Relaxed point defects in HfAs2O7 (P21)

Each is one defect in a periodic cell, named by the atoms that it adds and removes. Nearby atoms may have rearranged, and its site needn't be the most stable one. Unless it was free, the lattice is the bulk crystal's, which may come from another functional.

One interstitial He atom (As4HeHf2O14), relaxed in r2SCAN with the lattice free:
21
Lattice="-5.2106 -0.006 -0.1835 7.4637 -0.0004 -7.0985 -0.0095 -8.5095 -0.0104" pbc="T T T"
O 3.723 -5.243 -7.102
O 6.562 -6.86 -6.768
O 4.061 -7.923 -6.287
Hf 2.837 -6.39 -5.617
O 4.767 -3.196 -5.618
He 2.032 -1.883 -5.268
O 1.673 -4.79 -4.995
As 0.127 -4.336 -4.589
O 4.295 -5.629 -4.338
O 2.143 -7.654 -4.184
O 0.138 -3.412 -3.211
O -2.011 -1.369 -3.041
As 2.154 -0.067 -2.795
O 0.605 -0.525 -2.408
O -2.509 -7.446 -1.772
Hf -0.547 -2.134 -1.781
O -1.753 -3.672 -1.089
O -4.253 -2.6 -0.651
O -1.432 -0.987 -0.297
As -2.05 -7.955 -0.155
As -3.123 -3.703 -0.146
